Relaxed surfaces of Mg2IrGa (P63/mmc)

Miller indices refer to the conventional cell with roughly a = 4.3 Å, c = 8.4 Å. A slab's termination, or an adsorbate's site, needn't be the most stable one. Unless it was free, the lattice is the bulk crystal's, which may come from another functional.

A (0001) slab (2 Ga, 2 Ir and 4 Mg atoms), relaxed in RPBE:
8
Lattice="4.4158 0 0 -2.2079 3.8242 0 0 0 21.5529" pbc="T T F"
Mg 2.208 1.275 7.228
Ga 0 0 8.593
Ir 0 2.549 8.638
Mg 2.208 1.275 10.104
Mg 0 2.549 11.449
Ir 2.208 1.275 12.915
Ga 0 0 12.96
Mg 0 2.549 14.324

A (0001) slab with H added as an adsorbate (6 Ga, 1 H, 6 Ir and 12 Mg atoms), relaxed in RPBE with the first 12 atoms held:
25
Lattice="0 7.6484 0 -6.6237 3.8242 0 0 0 21.5529" pbc="T T F"
Mg -2.208 1.275 5.978
Mg -4.416 5.099 5.978
Mg 0 5.099 5.978
Ga 0 0 7.343
Ga -2.208 3.824 7.343
Ga -4.416 7.648 7.343
Ir -4.416 2.549 7.388
Ir 0 2.549 7.388
Ir -2.208 6.374 7.388
Mg -2.208 1.275 8.854
Mg -4.416 5.099 8.854
Mg 0 5.099 8.854
Mg -4.416 2.555 10.193
Mg -6.619 6.371 10.193
Mg -2.213 6.371 10.193
Ir -2.208 1.275 11.661
Ga -2.198 3.818 11.664
Ir 0 5.099 11.661
Ga -0.01 7.642 11.664
Ga -4.416 7.66 11.664
Ir -4.416 5.099 11.809
Mg -0.046 2.576 13.048
Mg -2.162 6.4 13.048
Mg -4.416 10.144 13.048
H -4.416 5.099 13.481

A (0001) slab with CH3 added as an adsorbate (1 C, 6 Ga, 3 H, 6 Ir and 12 Mg atoms), relaxed in RPBE with the first 12 atoms held:
28
Lattice="0 7.6484 0 -6.6237 3.8242 0 0 0 21.5529" pbc="T T F"
Mg -2.208 1.275 5.978
Mg -4.416 5.099 5.978
Mg 0 5.099 5.978
Ga 0 0 7.343
Ga -2.208 3.824 7.343
Ga -4.416 7.648 7.343
Ir -4.416 2.549 7.388
Ir 0 2.549 7.388
Ir -2.208 6.374 7.388
Mg -2.208 1.275 8.854
Mg -4.416 5.099 8.854
Mg 0 5.099 8.854
Mg -4.418 2.55 10.18
Mg -2.209 6.375 10.18
Mg -0.002 2.55 10.29
Ir -4.391 5.085 11.621
Ir -0.003 5.133 11.619
Ir -2.238 8.909 11.619
Ga -0.003 0.032 11.707
Ga -2.184 3.81 11.701
Ga -4.445 7.635 11.707
Mg -4.417 2.552 13.045
Mg -2.211 6.373 13.045
Mg -0.009 2.554 13.392
C -0.041 2.573 15.538
H -0.938 3.091 15.916
H -0.05 1.551 15.95
H -5.784 6.916 15.95

A (0001) slab with CH3 added as an adsorbate (1 C, 6 Ga, 3 H, 6 Ir and 12 Mg atoms), relaxed in RPBE with the first 12 atoms held:
28
Lattice="0 7.6484 0 -6.6237 3.8242 0 0 0 21.5529" pbc="T T F"
Mg -2.208 1.275 5.978
Mg -4.416 5.099 5.978
Mg 0 5.099 5.978
Ga 0 0 7.343
Ga -2.208 3.824 7.343
Ga -4.416 7.648 7.343
Ir -4.416 2.549 7.388
Ir 0 2.549 7.388
Ir -2.208 6.374 7.388
Mg -2.208 1.275 8.854
Mg -4.416 5.099 8.854
Mg 0 5.099 8.854
Mg -4.407 2.545 10.188
Mg -0.008 2.545 10.188
Mg -2.208 6.383 10.188
Ga -0.008 0.005 11.627
Ga -2.208 3.814 11.627
Ga -4.407 7.653 11.627
Ir -4.416 5.099 11.662
Ir 0 5.099 11.662
Ir -2.208 1.275 11.853
Mg -4.523 2.611 13.04
Mg -2.208 6.25 13.04
Mg -6.516 6.435 13.04
C -2.207 8.921 14.139
H -1.312 0.807 14.599
H -2.251 2.282 14.599
H -3.059 8.379 14.599
